Relaxed surfaces of Y2Cd3In3 (Pmmm)

Miller indices refer to the conventional cell with roughly a = 4.5 Å, b = 4.5 Å, c = 9.2 Å. A slab's termination, or an adsorbate's site, needn't be the most stable one. Unless it was free, the lattice is the bulk crystal's, which may come from another functional.

A (001) slab with Cd2 beyond the crystal's formula (5 Cd, 3 In and 2 Y atoms), relaxed in PBEsol:
10
Lattice="4.4632 0 0 0 4.5238 0 0 0 24.4246" pbc="T T F"
Cd 2.232 0 7.667
Cd 0 2.262 7.664
Y 0 0 9.896
In 2.232 2.262 9.953
In 2.232 0 12.212
Cd 0 2.262 12.212
Y 0 0 14.528
In 2.232 2.262 14.472
Cd 2.232 0 16.758
Cd 0 2.262 16.76

A (001) slab with Cd4 beyond the crystal's formula (10 Cd, 6 In and 4 Y atoms), relaxed in PBEsol:
20
Lattice="4.5238 0 0 0 8.9263 0 0 0 24.4246" pbc="T T F"
In 0 6.695 7.573
Cd 0 2.232 7.672
Cd 2.262 4.581 7.665
Cd 2.262 8.809 7.665
Y 0 4.47 9.867
Y 0 8.919 9.867
In 2.262 2.232 10.008
In 2.262 6.695 10.102
Cd 2.262 0 12.212
Cd 0 2.232 12.178
Cd 2.262 4.463 12.212
Cd 0 6.695 12.247
In 2.262 2.232 14.322
In 2.262 6.695 14.417
Y 0 0.007 14.557
Y 0 4.456 14.557
Cd 2.262 0.118 16.76
Cd 2.262 4.345 16.76
Cd 0 6.695 16.752
In 0 2.232 16.852

A (001) slab with Cd2In2 beyond the crystal's formula (8 Cd, 8 In and 4 Y atoms), relaxed in PBEsol:
20
Lattice="4.5238 0 0 0 8.9263 0 0 0 24.4246" pbc="T T F"
In 0 6.695 7.541
Cd 2.262 4.565 7.638
Cd 2.262 8.824 7.638
Cd 0 2.232 7.661
In 2.262 2.232 9.904
Y 0 4.472 9.888
Y 0 8.917 9.888
In 2.262 6.695 9.986
Cd 2.262 0 12.212
In 0 2.232 12.183
Cd 2.262 4.463 12.212
In 0 6.695 12.242
In 2.262 2.232 14.438
Y 0 0.009 14.537
Y 0 4.454 14.537
In 2.262 6.695 14.521
Cd 2.262 0.102 16.786
Cd 2.262 4.361 16.786
Cd 0 6.695 16.763
In 0 2.232 16.883

A (001) slab with Cd2In4 beyond the crystal's formula (5 Cd, 7 In and 2 Y atoms), relaxed in PBEsol:
14
Lattice="4.4632 0 0 0 4.5238 0 0 0 29.0248" pbc="T T F"
In 2.232 2.262 7.532
In 0 0 7.777
Cd 2.232 0 9.974
Cd 0 2.262 9.978
In 2.232 2.262 12.132
Y 0 0 12.249
In 2.232 0 14.512
Cd 0 2.262 14.512
Y 0 0 16.776
In 2.232 2.262 16.893
Cd 0 2.262 19.047
Cd 2.232 0 19.051
In 0 0 21.248
In 2.232 2.262 21.493

A (001) slab with In2 beyond the crystal's formula (3 Cd, 5 In and 2 Y atoms), relaxed in PBEsol:
10
Lattice="4.4632 0 0 0 4.5238 0 0 0 24.4246" pbc="T T F"
In 2.232 0 7.577
Cd 0 2.262 7.637
Y 0 0 9.893
In 2.232 2.262 9.926
In 2.232 0 12.212
Cd 0 2.262 12.212
Y 0 0 14.532
In 2.232 2.262 14.499
In 2.232 0 16.848
Cd 0 2.262 16.787
